Relaxed structures from a DFT study of the Si-terminated fluorite CoSi2(111) / CsCl-type RhAl(110) junction

They can include metastable forms and reference structures, such as a clean host or a free molecule. Learned potentials proposed many of the starting structures, and made any amorphous part.

The stack (39 Al, 32 Co, 39 Rh and 64 Si atoms), relaxed in r2SCAN under constraints:
174
Lattice="9.9116 0 0 -1.6084 10.0015 0 0 0 35" pbc="T T F"
Si 5.678 0.708 6.5
Si 9.194 1.958 6.5
Si 2.798 3.208 6.5
Si 6.314 4.459 6.5
Si -0.082 5.709 6.5
Si 3.434 6.959 6.5
Si 6.95 8.209 6.5
Si 0.554 9.459 6.5
Co 3.541 1.145 7.255
Co 7.057 2.395 7.255
Co 0.661 3.645 7.255
Co 4.177 4.896 7.255
Co 7.693 6.146 7.255
Co 1.297 7.396 7.255
Co 4.813 8.646 7.255
Co -1.583 9.896 7.255
Si 7.8 0.332 8.01
Si 1.404 1.582 8.01
Si 4.92 2.832 8.01
Si 8.436 4.082 8.01
Si 2.04 5.332 8.01
Si 5.556 6.583 8.01
Si -0.84 7.833 8.01
Si 2.676 9.083 8.01
Si 3.54 1.153 9.556
Si 7.055 2.403 9.556
Si 0.66 3.653 9.556
Si 4.175 4.903 9.556
Si 7.691 6.154 9.556
Si 1.295 7.404 9.556
Si 4.811 8.654 9.556
Si -1.585 9.904 9.556
Co 7.798 0.34 10.311
Co 1.403 1.59 10.311
Co 4.918 2.84 10.311
Co 8.434 4.09 10.311
Co 2.038 5.34 10.311
Co 5.554 6.59 10.311
Co -0.842 7.841 10.311
Co 2.674 9.091 10.311
Si 5.661 0.776 11.066
Si 9.177 2.027 11.066
Si 2.781 3.277 11.066
Si 6.297 4.527 11.066
Si -0.099 5.777 11.066
Si 3.417 7.027 11.066
Si 6.933 8.277 11.066
Si 0.537 9.528 11.066
Si 7.8 0.364 12.606
Si 1.414 1.607 12.615
Si 4.915 2.861 12.603
Si 8.431 4.133 12.617
Si 2.04 5.334 12.615
Si 5.523 6.616 12.617
Si -0.829 7.845 12.61
Si 2.654 9.091 12.619
Co 5.638 0.797 13.34
Co 6.946 8.28 13.336
Co 9.19 2.057 13.355
Co 2.808 3.281 13.4
Co 6.268 4.56 13.35
Co -0.082 5.807 13.415
Co 3.383 7.026 13.415
Co 0.522 9.532 13.377
Si 3.513 1.202 14.147
Si 7.032 2.483 14.061
Si 0.664 3.73 14.105
Si 7.671 6.205 14.129
Si 4.8 8.738 14.052
Si 8.299 9.978 14.115
Si 4.157 4.981 14.19
Si 1.271 7.499 14.21
Si 5.634 0.8 15.604
Si 9.196 2.049 15.599
Si 6.259 4.542 15.602
Si 6.955 8.254 15.566
Si 0.483 9.54 15.639
Si 2.844 3.272 15.674
Si -0.081 5.832 15.701
Si 3.427 7.066 15.685
Co 7.01 2.513 16.319
Co 4.882 8.782 16.301
Co 0.747 3.766 16.42
Co 3.489 1.131 16.502
Co 7.654 6.099 16.457
Co 8.24 9.957 16.45
Co 4.22 4.985 16.61
Co 1.246 7.595 16.661
Si 7.706 0.563 17.018
Si 1.35 1.639 16.994
Si 4.899 2.804 17.016
Si 8.506 4.015 16.969
Si 2.005 5.49 17.047
Si -1.029 7.823 17.011
Si 5.59 6.831 17.085
Si 2.899 9.135 17.102
Al 3.182 2.015 18.985
Rh 8.003 2.206 18.963
Al 0.355 3.382 18.965
Rh 7.319 7.146 19.011
Rh 4.574 8.324 18.966
Rh 0.776 0.848 19.114
Rh 2.616 4.554 19.074
Al 7.523 4.697 19.134
Al 2.217 7.077 19.062
Rh 1.803 9.53 19.06
Rh 5.297 3.424 19.165
Al 4.831 5.811 19.157
Al 6.851 9.617 19.154
Al -0.346 8.342 19.252
Al 9.313 1.505 21.119
Al 6.682 2.698 21.105
Al 1.257 5.249 21.057
Al 8.589 6.467 21.104
Al 5.875 7.742 21.116
Al 3.233 9.026 21.074
Rh 7.087 0.237 21.198
Al 2.139 0.262 21.188
Rh 4.397 1.475 21.189
Rh 1.701 2.744 21.154
Al 3.976 3.979 21.195
Rh 8.942 3.987 21.17
Rh 6.272 5.26 21.231
Rh 3.575 6.51 21.196
Rh 0.95 7.745 21.243
Rh 8.156 8.967 21.226
Rh 0.773 0.866 23.273
Al 5.736 0.863 23.28
Al 3.063 2.112 23.259
Rh 8.009 2.115 23.292
Al 0.379 3.36 23.269
Rh 5.339 3.363 23.286
Rh 2.646 4.616 23.273
Al 7.619 4.611 23.287
Rh -0.019 5.856 23.267
Al 4.931 5.868 23.295
Al 2.262 7.117 23.311
Rh 7.214 7.118 23.289
Al -0.42 8.363 23.312
Rh 4.525 8.361 23.277
Rh 1.862 9.621 23.304
Al 6.787 9.618 23.28
Al 2.121 0.238 25.389
Rh 7.077 0.238 25.389
Rh 4.398 1.488 25.389
Al 9.354 1.488 25.389
Rh 1.719 2.738 25.389
Al 6.675 2.738 25.389
Al 3.996 3.988 25.389
Rh 8.952 3.988 25.389
Al 1.317 5.238 25.389
Rh 6.273 5.238 25.389
Rh 3.594 6.488 25.389
Al 8.55 6.488 25.389
Rh 0.915 7.739 25.389
Al 5.871 7.739 25.389
Al 3.192 8.989 25.389
Rh 8.147 8.989 25.389
Rh 0.782 0.863 27.504
Al 5.737 0.863 27.504
Al 3.058 2.113 27.504
Rh 8.014 2.113 27.504
Al 0.38 3.363 27.504
Rh 5.335 3.363 27.504
Rh 2.656 4.613 27.504
Al 7.612 4.613 27.504
Rh -0.023 5.863 27.504
Al 4.933 5.863 27.504
Al 2.254 7.114 27.504
Rh 7.21 7.114 27.504
Al -0.425 8.364 27.504
Rh 4.531 8.364 27.504
Rh 1.852 9.614 27.504
Al 6.808 9.614 27.504

One of the parted halves (32 Co and 64 Si atoms), relaxed in r2SCAN with the first 48 atoms held:
96
Lattice="9.9116 0 0 -1.6084 10.0015 0 0 0 35" pbc="T T F"
Si 5.678 0.708 6.5
Si 9.194 1.958 6.5
Si 2.798 3.208 6.5
Si 6.314 4.459 6.5
Si -0.082 5.709 6.5
Si 3.434 6.959 6.5
Si 6.95 8.209 6.5
Si 0.554 9.459 6.5
Co 3.541 1.145 7.255
Co 7.057 2.395 7.255
Co 0.661 3.645 7.255
Co 4.177 4.896 7.255
Co 7.693 6.146 7.255
Co 1.297 7.396 7.255
Co 4.813 8.646 7.255
Co -1.583 9.896 7.255
Si 7.8 0.332 8.01
Si 1.404 1.582 8.01
Si 4.92 2.832 8.01
Si 8.436 4.082 8.01
Si 2.04 5.332 8.01
Si 5.556 6.583 8.01
Si -0.84 7.833 8.01
Si 2.676 9.083 8.01
Si 3.54 1.153 9.556
Si 7.055 2.403 9.556
Si 0.66 3.653 9.556
Si 4.175 4.903 9.556
Si 7.691 6.154 9.556
Si 1.295 7.404 9.556
Si 4.811 8.654 9.556
Si -1.585 9.904 9.556
Co 7.798 0.34 10.311
Co 1.403 1.59 10.311
Co 4.918 2.84 10.311
Co 8.434 4.09 10.311
Co 2.038 5.34 10.311
Co 5.554 6.59 10.311
Co -0.842 7.841 10.311
Co 2.674 9.091 10.311
Si 5.661 0.776 11.066
Si 9.177 2.027 11.066
Si 2.781 3.277 11.066
Si 6.297 4.527 11.066
Si -0.099 5.777 11.066
Si 3.417 7.027 11.066
Si 6.933 8.277 11.066
Si 0.537 9.528 11.066
Si 7.791 0.363 12.627
Si 1.395 1.613 12.627
Si 4.911 2.863 12.627
Si 8.427 4.113 12.627
Si 2.031 5.364 12.627
Si 5.547 6.614 12.627
Si -0.849 7.864 12.627
Si 2.667 9.114 12.627
Co 5.654 0.8 13.359
Co 9.17 2.05 13.359
Co 2.774 3.3 13.359
Co 6.29 4.55 13.359
Co -0.106 5.801 13.359
Co 3.41 7.051 13.359
Co 6.925 8.301 13.359
Co 0.53 9.551 13.358
Si 3.517 1.235 14.12
Si 7.033 2.485 14.121
Si 0.637 3.735 14.12
Si 4.153 4.985 14.12
Si 7.669 6.236 14.12
Si 1.273 7.486 14.12
Si 4.789 8.736 14.12
Si -1.607 9.986 14.12
Si 5.654 0.801 15.663
Si 9.17 2.051 15.663
Si 2.774 3.301 15.663
Si 6.29 4.551 15.663
Si -0.106 5.802 15.663
Si 3.411 7.052 15.663
Si 6.926 8.302 15.663
Si 0.53 9.552 15.663
Co 3.518 1.233 16.399
Co 7.034 2.483 16.4
Co 0.638 3.734 16.399
Co 4.154 4.984 16.399
Co 7.67 6.234 16.399
Co 1.275 7.485 16.399
Co 4.79 8.735 16.399
Co -1.606 9.985 16.399
Si 7.778 0.415 17.036
Si 1.382 1.665 17.035
Si 4.898 2.915 17.036
Si 8.414 4.165 17.036
Si 2.018 5.416 17.035
Si 5.534 6.666 17.035
Si -0.861 7.916 17.035
Si 2.654 9.166 17.035

One of the parted halves (40 Al and 40 Rh atoms), relaxed in r2SCAN with the first 32 atoms held:
80
Lattice="9.9116 0 0 -1.6084 10.0015 0 0 0 35" pbc="T T F"
Rh 1.072 0.657 25.442
Al 6.028 0.657 25.442
Al 3.349 1.907 25.442
Rh 8.304 1.907 25.442
Al 0.67 3.158 25.442
Rh 5.625 3.158 25.442
Rh 2.946 4.408 25.442
Al 7.902 4.408 25.442
Rh 0.268 5.658 25.442
Al 5.223 5.658 25.442
Al 2.544 6.908 25.442
Rh 7.5 6.908 25.442
Al -0.135 8.158 25.442
Rh 4.821 8.158 25.442
Rh 2.142 9.409 25.442
Al 7.098 9.409 25.442
Al 2.411 0.032 27.557
Rh 7.367 0.032 27.557
Rh 4.688 1.282 27.557
Al 9.644 1.282 27.557
Rh 2.009 2.533 27.557
Al 6.965 2.533 27.557
Al 4.286 3.783 27.557
Rh 9.242 3.783 27.557
Al 1.607 5.033 27.557
Rh 6.563 5.033 27.557
Rh 3.884 6.283 27.557
Al 8.84 6.283 27.557
Rh 1.205 7.533 27.557
Al 6.161 7.533 27.557
Al 3.482 8.783 27.557
Rh 8.438 8.783 27.557
Al 2.411 0.032 19.017
Al 9.644 1.282 19.017
Al 6.965 2.532 19.017
Al 4.286 3.782 19.017
Al 1.607 5.033 19.017
Al 8.84 6.283 19.017
Al 6.16 7.533 19.017
Al 3.482 8.783 19.017
Rh 7.367 0.032 19.196
Rh 4.688 1.282 19.196
Rh 2.01 2.532 19.196
Rh 9.242 3.783 19.196
Rh 6.563 5.033 19.196
Rh 3.884 6.283 19.196
Rh 1.205 7.533 19.196
Rh 8.437 8.783 19.196
Al 6.028 0.657 21.192
Al 3.349 1.907 21.192
Al 0.67 3.157 21.191
Al 7.903 4.408 21.192
Al 5.223 5.658 21.191
Al 2.545 6.908 21.191
Al -0.135 8.158 21.191
Al 7.098 9.409 21.191
Rh 1.071 0.657 21.256
Rh 8.304 1.908 21.256
Rh 5.626 3.158 21.256
Rh 2.947 4.408 21.256
Rh 0.268 5.658 21.256
Rh 7.5 6.908 21.256
Rh 4.821 8.158 21.256
Rh 2.142 9.408 21.256
Al 2.411 0.032 23.328
Rh 7.367 0.032 23.339
Rh 4.688 1.282 23.339
Al 9.644 1.282 23.329
Rh 2.009 2.532 23.339
Al 6.965 2.533 23.329
Al 4.286 3.783 23.329
Rh 9.242 3.783 23.339
Al 1.607 5.033 23.329
Rh 6.563 5.033 23.339
Rh 3.884 6.283 23.339
Al 8.84 6.283 23.329
Rh 1.205 7.533 23.339
Al 6.161 7.533 23.329
Al 3.482 8.783 23.329
Rh 8.437 8.783 23.339
